Relaxed structures from a DFT study of interstitial N at the Frank partial of interstitial type in Si (Fd-3m)

They can include metastable forms and reference structures, such as a clean host or a free molecule. Learned potentials proposed many of the starting structures, and made any amorphous part.

The defect in the dipole's cell (NSi624, charge +1), relaxed in r2SCAN:
625
Lattice="20.0514 -20.3168 -0.0005 20.2121 20.3168 -0.0013 0 0 15.3992" pbc="T T T"
Si 25.359 -12.388 0.012
Si 25.376 -10.042 0.042
Si 18.654 -9.754 0.016
Si 14.12 -9.16 0.007
Si 20.905 -9.002 0.03
Si 14.139 -6.768 0.04
Si 32.267 -3.91 0.017
Si 23.329 5.92 0.032
Si 25.561 6.799 0.007
Si 18.8 9.019 0.026
Si 21.047 9.772 0.004
Si 14.324 10.047 0.048
Si 14.34 12.389 0.022
Si 27.661 -9.515 0.078
Si 27.658 -7.128 0.082
Si 20.938 -6.649 0.059
Si 29.916 -6.541 0.081
Si 23.222 -5.957 0.07
Si 16.375 -5.896 0.058
Si 29.946 -4.126 0.113
Si 23.284 -3.579 0.094
Si 16.391 -3.516 0.101
Si 25.589 -2.87 0.107
Si 11.803 -2.81 0.114
Si 18.672 -2.736 0.101
Si 25.641 -0.449 0.122
Si 30.772 0.106 0.117
Si 21.004 0.381 0.139
Si 21.041 2.753 0.086
Si 14.165 2.892 0.148
Si 23.316 3.539 0.065
Si 16.452 3.601 0.114
Si 16.496 5.977 0.079
Si 9.775 6.56 0.117
Si 18.774 6.668 0.054
Si 12.04 7.138 0.1
Si 12.039 9.52 0.081
Si 18.725 -0.365 0.158
Si 9.755 4.164 0.167
Si 14.177 0.471 0.262
Si 11.914 -0.294 0.42
N 29.18 -0.17 0.865
Si 8.295 -1.335 1.48
Si 6.007 -1.133 1.61
Si 5.943 1.128 1.668
Si 19.729 -19.145 1.778
Si 6.387 -4.762 1.844
Si 8.505 -3.631 1.841
Si 35.889 -1.968 1.804
Si 33.793 -1.128 1.786
Si 33.865 1.137 1.793
Si 31.638 1.47 1.791
Si 3.832 1.958 1.76
Si 37.788 1.981 1.778
Si 22.131 16.012 1.842
Si 22.081 18.353 1.752
Si 19.932 19.159 1.783
Si 24.112 -16.059 1.88
Si 17.552 -15.993 1.865
Si 19.75 -15.201 1.873
Si 13.094 -13.18 1.888
Si 26.44 -13.249 1.937
Si 19.753 -12.869 1.906
Si 15.276 -12.216 1.903
Si 21.989 -12.14 1.92
Si 15.282 -9.861 1.93
Si 10.812 -9.568 1.896
Si 17.511 -9.009 1.945
Si 10.859 -7.189 1.889
Si 33.351 -4.758 1.936
Si 35.643 -4.264 1.894
Si 31.201 3.731 1.881
Si 6.358 4.742 1.899
Si 33.322 4.817 1.871
Si 26.723 6.057 1.932
Si 28.84 7.224 1.889
Si 22.196 9.035 1.929
Si 28.888 9.602 1.889
Si 17.686 9.816 1.948
Si 24.423 9.896 1.909
Si 17.709 12.151 1.919
Si 24.432 12.253 1.882
Si 19.941 12.884 1.897
Si 26.615 13.229 1.865
Si 19.939 15.214 1.865
Si 28.741 -10.438 2.008
Si 22.016 -9.803 1.952
Si 24.293 -9.175 1.969
Si 31.005 -7.488 2.003
Si 24.324 -6.809 1.994
Si 17.531 -6.647 1.977
Si 26.606 -6.188 2.012
Si 12.982 -6.029 1.968
Si 19.796 -5.873 1.987
Si 26.673 -3.777 2.04
Si 12.972 -3.592 2.028
Si 19.835 -3.509 2.016
Si 22.131 -2.779 2.019
Si 15.234 -2.735 2.033
Si 22.193 -0.404 2.042
Si 17.599 2.797 2.038
Si 24.487 2.761 1.987
Si 19.887 3.531 2.01
Si 26.739 3.618 1.953
Si 19.917 5.894 1.979
Si 13.107 6.203 2.027
Si 22.178 6.673 1.957
Si 15.387 6.821 2.001
Si 8.693 7.498 2.026
Si 15.412 9.183 1.973
Si 10.955 10.446 2.003
Si 13.262 13.238 1.953
Si 28.978 -3.207 2.139
Si 17.581 0.422 2.09
Si 24.489 0.364 2.055
Si 10.788 3.156 2.126
Si 13.068 3.797 2.064
Si 15.311 -0.341 2.156
Si 10.869 0.719 2.421
Si 29.134 -0.813 2.492
Si 8.816 -0.063 3.343
Si 5.028 -1.922 3.558
Si 31.038 0.059 3.555
Si 7.137 1.598 3.591
Si 20.734 -18.342 3.717
Si 32.667 -1.61 3.738
Si 2.871 -1.155 3.67
Si 36.862 -1.147 3.736
Si 2.825 1.158 3.685
Si 36.885 1.166 3.746
Si 34.759 1.96 3.726
Si 18.944 18.35 3.725
Si 20.823 -16 3.796
Si 23.041 -15.263 3.808
Si 16.473 -15.216 3.799
Si 16.439 -12.896 3.827
Si 23.075 -12.949 3.843
Si 18.651 -12.091 3.837
Si 11.958 -10.223 3.824
Si 9.71 -6.536 3.804
Si 5.182 -4.212 3.76
Si 9.728 -4.146 3.788
Si 7.438 3.882 3.821
Si 29.965 4.198 3.812
Si 34.519 4.247 3.792
Si 29.984 6.582 3.814
Si 32.126 7.731 3.813
Si 25.581 9.188 3.834
Si 27.741 10.258 3.814
Si 21.052 12.114 3.824
Si 27.786 12.621 3.795
Si 16.622 12.948 3.847
Si 23.263 12.927 3.803
Si 23.226 15.247 3.772
Si 16.659 15.26 3.821
Si 18.871 16.008 3.793
Si 25.355 -12.392 3.863
Si 25.374 -10.049 3.892
Si 18.656 -9.751 3.867
Si 27.659 -9.522 3.93
Si 14.122 -9.159 3.858
Si 20.905 -9.003 3.88
Si 27.664 -7.14 3.936
Si 14.14 -6.767 3.889
Si 20.933 -6.652 3.909
Si 23.214 -5.964 3.92
Si 16.377 -5.895 3.906
Si 32.28 -3.889 3.856
Si 23.266 -3.587 3.944
Si 16.393 -3.515 3.948
Si 18.675 -2.735 3.945
Si 21.046 2.752 3.931
Si 27.913 2.844 3.891
Si 23.323 3.535 3.91
Si 23.332 5.916 3.881
Si 16.495 5.976 3.927
Si 18.773 6.669 3.901
Si 25.564 6.795 3.855
Si 12.039 7.139 3.947
Si 18.799 9.02 3.874
Si 12.039 9.521 3.928
Si 21.046 9.774 3.852
Si 14.325 10.043 3.899
Si 14.345 12.383 3.876
Si 29.939 -6.596 3.964
Si 29.974 -4.22 4.018
Si 25.556 -2.878 3.959
Si 11.802 -2.811 3.963
Si 25.581 -0.454 4.024
Si 18.738 -0.364 3.994
Si 21.027 0.38 3.967
Si 14.164 2.892 3.996
Si 16.45 3.601 3.96
Si 9.752 4.163 4.016
Si 9.774 6.56 3.966
Si 27.853 0.323 4.124
Si 14.174 0.471 4.106
Si 11.912 -0.295 4.266
Si 8.29 -1.335 5.33
Si 6 -1.133 5.464
Si 5.931 1.127 5.522
Si 31.462 1.37 5.48
Si 33.735 1.142 5.594
Si 3.816 1.955 5.619
Si 22.089 18.352 5.612
Si 19.764 -19.147 5.668
Si 24.108 -16.063 5.731
Si 17.56 -15.991 5.723
Si 19.754 -15.2 5.729
Si 13.086 -13.197 5.736
Si 10.812 -9.567 5.747
Si 10.859 -7.189 5.739
Si 6.386 -4.761 5.695
Si 35.645 -4.259 5.747
Si 8.504 -3.63 5.691
Si 35.903 -1.962 5.678
Si 33.811 -1.119 5.669
Si 37.839 1.984 5.686
Si 31.199 3.672 5.708
Si 6.354 4.739 5.749
Si 33.316 4.795 5.723
Si 28.835 7.229 5.742
Si 28.887 9.606 5.741
Si 24.43 12.256 5.73
Si 19.943 12.883 5.749
Si 26.615 13.23 5.716
Si 19.944 15.214 5.721
Si 22.135 16.011 5.695
Si 19.942 19.159 5.652
Si 26.437 -13.253 5.787
Si 19.755 -12.869 5.76
Si 15.269 -12.225 5.754
Si 21.989 -12.142 5.772
Si 15.278 -9.868 5.78
Si 22.012 -9.807 5.803
Si 24.288 -9.181 5.818
Si 17.506 -9.014 5.795
Si 24.313 -6.818 5.842
Si 17.525 -6.652 5.827
Si 12.982 -6.029 5.817
Si 19.788 -5.878 5.836
Si 33.354 -4.753 5.771
Si 24.473 2.755 5.84
Si 26.73 3.617 5.809
Si 19.915 5.895 5.826
Si 26.719 6.058 5.782
Si 22.175 6.675 5.801
Si 22.194 9.037 5.777
Si 15.413 9.18 5.824
Si 17.687 9.813 5.8
Si 24.42 9.9 5.754
Si 17.711 12.148 5.773
Si 13.264 13.24 5.801
Si 28.741 -10.445 5.859
Si 31.015 -7.522 5.872
Si 26.594 -6.203 5.86
Si 26.636 -3.795 5.879
Si 12.972 -3.592 5.876
Si 19.822 -3.515 5.867
Si 28.918 -3.165 5.931
Si 22.112 -2.784 5.868
Si 15.234 -2.736 5.88
Si 22.148 -0.408 5.904
Si 17.577 0.421 5.925
Si 24.421 0.357 5.922
Si 17.595 2.797 5.883
Si 19.881 3.531 5.852
Si 13.068 3.796 5.912
Si 13.107 6.203 5.876
Si 15.388 6.819 5.851
Si 8.691 7.492 5.876
Si 10.96 10.423 5.864
Si 15.309 -0.341 5.997
Si 10.789 3.155 5.974
Si 28.859 -0.712 6.145
Si 10.874 0.718 6.269
Si 8.823 -0.063 7.188
Si 30.847 0.048 7.28
Si 5.027 -1.922 7.415
Si 7.145 1.598 7.434
Si 32.537 -1.601 7.535
Si 2.869 -1.157 7.534
Si 20.742 -18.344 7.606
Si 5.183 -4.212 7.613
Si 9.73 -4.145 7.637
Si 36.862 -1.145 7.606
Si 2.831 1.156 7.56
Si 36.797 1.166 7.589
Si 34.64 1.938 7.552
Si 29.962 4.173 7.64
Si 34.506 4.234 7.648
Si 27.787 12.622 7.646
Si 23.226 15.248 7.625
Si 18.869 16.01 7.645
Si 18.943 18.353 7.591
Si 20.823 -16.001 7.652
Si 23.041 -15.263 7.66
Si 16.463 -15.227 7.653
Si 16.429 -12.905 7.678
Si 23.074 -12.95 7.695
Si 25.354 -12.394 7.714
Si 18.642 -12.098 7.687
Si 11.958 -10.228 7.673
Si 25.371 -10.052 7.741
Si 18.649 -9.758 7.718
Si 14.119 -9.162 7.708
Si 20.898 -9.01 7.73
Si 14.137 -6.77 7.74
Si 9.71 -6.535 7.653
Si 32.259 -3.894 7.684
Si 27.89 2.839 7.744
Si 7.439 3.883 7.669
Si 23.322 5.922 7.727
Si 29.989 6.565 7.655
Si 25.552 6.808 7.696
Si 32.123 7.724 7.66
Si 18.799 9.019 7.726
Si 25.576 9.197 7.679
Si 21.045 9.773 7.702
Si 14.327 10.042 7.749
Si 27.74 10.258 7.665
Si 21.052 12.114 7.676
Si 14.348 12.383 7.723
Si 16.623 12.949 7.699
Si 23.262 12.928 7.654
Si 16.658 15.263 7.672
Si 27.657 -9.527 7.779
Si 27.655 -7.145 7.783
Si 20.924 -6.659 7.759
Si 29.921 -6.576 7.795
Si 23.203 -5.972 7.768
Si 16.373 -5.898 7.756
Si 29.944 -4.182 7.821
Si 23.244 -3.596 7.792
Si 16.386 -3.518 7.799
Si 25.53 -2.888 7.802
Si 11.804 -2.811 7.813
Si 18.664 -2.738 7.795
Si 18.704 -0.366 7.842
Si 20.971 0.382 7.81
Si 21.027 2.754 7.777
Si 14.165 2.892 7.845
Si 23.3 3.543 7.751
Si 16.451 3.6 7.81
Si 16.495 5.975 7.778
Si 9.775 6.558 7.816
Si 18.773 6.668 7.752
Si 12.042 7.131 7.801
Si 12.043 9.509 7.784
Si 25.519 -0.465 7.881
Si 9.754 4.162 7.866
Si 27.784 0.309 7.958
Si 14.181 0.471 7.956
Si 11.918 -0.295 8.115
Si 8.302 -1.334 9.177
Si 6.015 -1.133 9.312
Si 31.304 1.318 9.307
Si 5.957 1.127 9.373
Si 33.6 1.132 9.435
Si 19.698 -19.146 9.525
Si 6.389 -4.761 9.544
Si 8.508 -3.63 9.54
Si 35.821 -1.949 9.513
Si 33.702 -1.126 9.482
Si 3.849 1.958 9.469
Si 37.746 1.972 9.545
Si 22.13 16.011 9.549
Si 22.076 18.353 9.474
Si 19.925 19.16 9.519
Si 24.115 -16.058 9.582
Si 17.547 -16.001 9.577
Si 19.744 -15.207 9.58
Si 26.441 -13.251 9.637
Si 13.075 -13.211 9.586
Si 19.746 -12.876 9.61
Si 15.259 -12.234 9.604
Si 21.982 -12.147 9.622
Si 15.272 -9.875 9.631
Si 10.811 -9.571 9.596
Si 17.501 -9.019 9.646
Si 10.859 -7.191 9.588
Si 33.343 -4.754 9.606
Si 35.631 -4.254 9.589
Si 31.171 3.639 9.551
Si 26.69 3.651 9.629
Si 6.359 4.741 9.599
Si 33.294 4.776 9.573
Si 26.704 6.079 9.62
Si 28.84 7.214 9.587
Si 22.193 9.037 9.628
Si 28.889 9.595 9.589
Si 24.417 9.904 9.602
Si 17.709 12.15 9.626
Si 24.43 12.258 9.579
Si 19.941 12.884 9.601
Si 13.258 13.24 9.643
Si 26.615 13.231 9.565
Si 19.939 15.215 9.574
Si 28.741 -10.444 9.708
Si 22.006 -9.812 9.652
Si 24.282 -9.187 9.667
Si 31.007 -7.509 9.706
Si 24.303 -6.825 9.691
Si 17.52 -6.658 9.678
Si 26.583 -6.213 9.707
Si 12.982 -6.03 9.668
Si 19.782 -5.883 9.687
Si 26.612 -3.807 9.717
Si 12.972 -3.593 9.728
Si 19.811 -3.52 9.717
Si 22.096 -2.787 9.717
Si 15.234 -2.736 9.733
Si 22.081 -0.41 9.739
Si 24.321 0.366 9.736
Si 17.593 2.797 9.736
Si 24.441 2.763 9.677
Si 19.878 3.531 9.705
Si 19.913 5.894 9.677
Si 13.109 6.2 9.729
Si 22.172 6.675 9.652
Si 15.389 6.82 9.703
Si 8.693 7.494 9.726
Si 15.413 9.183 9.675
Si 17.687 9.815 9.652
Si 10.958 10.431 9.706
Si 28.891 -3.181 9.752
Si 17.576 0.421 9.787
Si 10.79 3.155 9.825
Si 13.071 3.795 9.764
Si 28.797 -0.732 9.909
Si 15.309 -0.341 9.854
Si 10.88 0.718 10.119
Si 8.831 -0.066 11.041
Si 30.736 -0.041 11.185
Si 5.041 -1.924 11.26
Si 7.158 1.597 11.29
Si 20.754 -18.341 11.423
Si 32.495 -1.618 11.4
Si 2.888 -1.156 11.375
Si 2.841 1.156 11.389
Si 34.482 1.904 11.436
Si 18.883 18.358 11.44
Si 20.827 -15.999 11.498
Si 23.044 -15.26 11.509
Si 16.444 -15.242 11.501
Si 16.416 -12.917 11.528
Si 23.076 -12.947 11.543
Si 18.633 -12.105 11.537
Si 11.956 -10.23 11.523
Si 9.71 -6.535 11.502
Si 5.185 -4.214 11.461
Si 9.731 -4.145 11.487
Si 32.258 -3.914 11.528
Si 36.779 -1.149 11.457
Si 36.684 1.163 11.457
Si 27.834 2.879 11.546
Si 7.443 3.884 11.52
Si 29.95 4.151 11.486
Si 34.479 4.21 11.499
Si 29.991 6.552 11.507
Si 25.546 6.82 11.541
Si 32.119 7.72 11.509
Si 25.573 9.205 11.527
Si 27.741 10.258 11.51
Si 21.054 12.112 11.525
Si 27.787 12.622 11.493
Si 23.265 12.924 11.505
Si 16.615 12.956 11.548
Si 23.229 15.245 11.474
Si 16.643 15.271 11.52
Si 18.855 16.013 11.494
Si 25.356 -12.392 11.563
Si 25.373 -10.049 11.59
Si 18.645 -9.763 11.568
Si 27.657 -9.526 11.628
Si 14.117 -9.164 11.557
Si 20.895 -9.013 11.58
Si 27.655 -7.145 11.629
Si 14.137 -6.771 11.59
Si 20.921 -6.662 11.609
Si 29.92 -6.582 11.636
Si 23.199 -5.973 11.617
Si 16.373 -5.898 11.608
Si 29.945 -4.19 11.642
Si 23.236 -3.599 11.64
Si 25.517 -2.884 11.638
Si 27.581 0.38 11.555
Si 21.028 2.754 11.632
Si 23.299 3.543 11.606
Si 23.321 5.924 11.579
Si 16.496 5.976 11.629
Si 18.774 6.667 11.604
Si 12.042 7.137 11.65
Si 18.8 9.017 11.576
Si 12.04 9.519 11.631
Si 21.047 9.772 11.554
Si 14.324 10.049 11.598
Si 14.338 12.392 11.573
Si 16.388 -3.518 11.652
Si 11.804 -2.81 11.664
Si 18.668 -2.738 11.651
Si 25.4 -0.467 11.667
Si 18.714 -0.365 11.707
Si 20.987 0.382 11.685
Si 14.166 2.891 11.698
Si 16.452 3.6 11.663
Si 9.757 4.164 11.716
Si 9.777 6.56 11.666
Si 14.18 0.471 11.811
Si 11.918 -0.294 11.968
Si 8.304 -1.335 13.03
Si 6.016 -1.134 13.162
Si 5.952 1.127 13.219
Si 19.731 -19.148 13.335
Si 28.755 -0.582 13.316
Si 3.842 1.959 13.311
Si 37.79 1.977 13.332
Si 22.086 18.35 13.302
Si 19.938 19.159 13.334
Si 24.115 -16.058 13.43
Si 17.554 -15.996 13.416
Si 19.75 -15.199 13.425
Si 13.058 -13.231 13.436
Si 10.811 -9.567 13.444
Si 10.859 -7.188 13.438
Si 6.389 -4.763 13.394
Si 35.617 -4.249 13.442
Si 8.507 -3.631 13.391
Si 35.752 -1.937 13.383
Si 33.601 -1.143 13.389
Si 33.43 1.106 13.351
Si 31.035 1.179 13.353
Si 31.117 3.568 13.416
Si 6.36 4.741 13.449
Si 33.262 4.745 13.416
Si 28.843 7.225 13.432
Si 28.889 9.602 13.435
Si 24.433 12.253 13.433
Si 19.941 12.883 13.447
Si 26.616 13.228 13.415
Si 19.938 15.215 13.417
Si 22.131 16.009 13.393
Si 26.441 -13.25 13.487
Si 19.754 -12.867 13.456
Si 15.248 -12.244 13.453
Si 21.992 -12.136 13.47
Si 15.269 -9.881 13.48
Si 22.019 -9.797 13.501
Si 24.3 -9.167 13.517
Si 17.5 -9.021 13.495
Si 24.326 -6.795 13.538
Si 17.522 -6.657 13.528
Si 12.982 -6.028 13.518
Si 19.787 -5.88 13.539
Si 33.33 -4.748 13.47
Si 28.966 -3.094 13.547
Si 24.457 2.77 13.531
Si 26.69 3.68 13.47
Si 19.916 5.894 13.53
Si 26.704 6.097 13.46
Si 22.176 6.674 13.507
Si 22.195 9.036 13.48
Si 15.412 9.184 13.523
Si 17.686 9.814 13.499
Si 24.422 9.897 13.458
Si 17.709 12.149 13.469
Si 13.251 13.245 13.5
Si 28.74 -10.442 13.558
Si 30.999 -7.5 13.559
Si 26.618 -6.176 13.552
Si 26.658 -3.743 13.556
Si 12.972 -3.592 13.578
Si 19.825 -3.515 13.572
Si 22.117 -2.782 13.577
Si 15.234 -2.735 13.584
Si 22.136 -0.403 13.615
Si 17.578 0.422 13.644
Si 24.403 0.369 13.63
Si 17.596 2.797 13.589
Si 19.883 3.531 13.561
Si 13.07 3.797 13.614
Si 13.108 6.204 13.578
Si 15.388 6.821 13.552
Si 8.694 7.495 13.576
Si 10.955 10.437 13.558
Si 15.31 -0.341 13.708
Si 10.79 3.157 13.676
Si 10.876 0.72 13.97
Si 8.826 -0.064 14.892
Si 5.032 -1.923 15.106
Si 7.149 1.598 15.139
Si 2.876 -1.156 15.217
Si 2.835 1.157 15.233
Si 36.776 1.165 15.235
Si 34.605 1.935 15.19
Si 20.748 -18.34 15.259
Si 20.827 -15.998 15.344
Si 16.455 -15.23 15.342
Si 5.183 -4.213 15.309
Si 9.73 -4.146 15.338
Si 36.837 -1.149 15.265
Si 27.896 0.453 15.262
Si 34.492 4.23 15.33
Si 27.787 12.62 15.344
Si 23.227 15.246 15.322
Si 18.861 16.01 15.338
Si 18.926 18.353 15.258
Si 23.045 -15.259 15.357
Si 16.427 -12.906 15.371
Si 23.078 -12.945 15.392
Si 18.642 -12.096 15.384
Si 11.958 -10.223 15.371
Si 9.71 -6.536 15.353
Si 32.448 -1.606 15.359
Si 27.872 2.925 15.37
Si 7.441 3.884 15.37
Si 29.964 4.192 15.353
Si 29.991 6.578 15.357
Si 32.125 7.73 15.362
Si 25.58 9.19 15.385
Si 27.742 10.255 15.362
Si 21.053 12.113 15.373
Si 23.264 12.925 15.355
Si 16.618 12.951 15.391
Si 16.647 15.265 15.361
